Relaxed structures from a DFT study of the aqueous cleavage of the Si-C bond of SiF3-CH3 (a cluster model of a low-k organosilicate) by water; 3 further explicit waters

They can include metastable forms and fragments. Learned potentials proposed many of the starting structures.

The reactants' complex (1 C, 3 F, 11 H, 4 O and 1 Si atoms, singlet), relaxed in B3LYP-D4 in a continuum of water:
20
pbc="F F F"
F 0.161 -0.371 -3.726
Si -0.113 -0.535 -2.158
F 0.576 0.74 -1.486
F -1.687 -0.312 -1.991
C 0.48 -2.119 -1.501
O -1.365 -0.641 1.262
O 1.339 -0.411 1.669
O -1.542 2.054 0.774
O 1.153 2.306 1.29
H 1.574 -2.185 -1.616
H 0.226 -2.208 -0.435
H 0.015 -2.952 -2.051
H -0.391 -0.653 1.442
H -1.78 -0.897 2.1
H 1.844 -0.787 0.932
H 1.376 0.569 1.536
H -1.743 2.178 -0.166
H -1.571 1.075 0.917
H 1.268 2.828 2.099
H 0.18 2.32 1.107

The products' complex (1 C, 3 F, 11 H, 4 O and 1 Si atoms, singlet), relaxed in B3LYP-D4 in a continuum of water:
20
pbc="F F F"
F 1.222 0.122 1.471
Si 1.068 1.721 0.852
F 2.464 2.114 1.613
F 0.966 3.282 0.208
C -2.24 -0.348 -0.626
O -0.373 1.944 1.645
O 0.635 -2.394 0.707
O 1.196 1.072 -0.704
O 0.986 -1.297 -1.523
H -3.317 -0.198 -0.467
H -1.754 -0.582 0.331
H -1.796 0.568 -1.042
H -0.664 1.181 2.165
H 1.154 1.726 -1.419
H 0.758 -1.553 1.2
H -0.283 -2.661 0.871
H -2.084 -1.181 -1.328
H 1.067 -0.302 -1.21
H 0.794 -1.848 -0.649
H 0.199 -1.366 -2.095

An intermediate (1 C, 3 F, 11 H, 4 O and 1 Si atoms, singlet), relaxed in B3LYP-D4 in a continuum of water:
20
pbc="F F F"
F 1.373 -0.017 -0.171
Si 0.449 0.073 1.31
F -0.61 0.207 2.659
F -0.069 1.573 0.807
C 1.995 -0.086 2.338
O -2.057 1.597 -1.234
O -1.481 -0.878 -1.633
O -0.467 -1.234 0.723
O 0.828 -0.708 -2.716
H 2.552 -0.991 2.045
H 2.658 0.772 2.138
H 1.794 -0.127 3.418
H -1.448 1.781 -0.491
H -2.946 1.774 -0.888
H -1.803 0.091 -1.535
H -0.628 -0.829 -2.207
H -1.126 -1.113 -0.703
H -1.159 -1.518 1.34
H 0.948 0.026 -3.34
H 1.197 -0.392 -1.86

An intermediate (1 C, 3 F, 11 H, 4 O and 1 Si atoms, singlet), relaxed in B3LYP-D4 in a continuum of water:
20
pbc="F F F"
F 0.724 -3.091 2.152
Si 0.745 -1.607 1.364
F 2.245 -1.901 0.78
F 0.588 -0.809 2.783
C -0.736 -1.843 0.276
O 1.371 0.296 -1.953
O -1.027 1.856 0.796
O 1.059 0.167 0.648
O -1.066 1.513 -2
H -1.474 -1.049 0.471
H -0.441 -1.754 -0.781
H -1.217 -2.819 0.429
H 2.075 0.894 -2.247
H 0.523 0.786 -2.109
H -0.863 2.742 1.157
H -1.799 1.521 1.28
H 0.31 0.81 0.784
H 1.266 0.201 -0.339
H -1.132 1.719 -1.041
H -1.15 2.369 -2.448
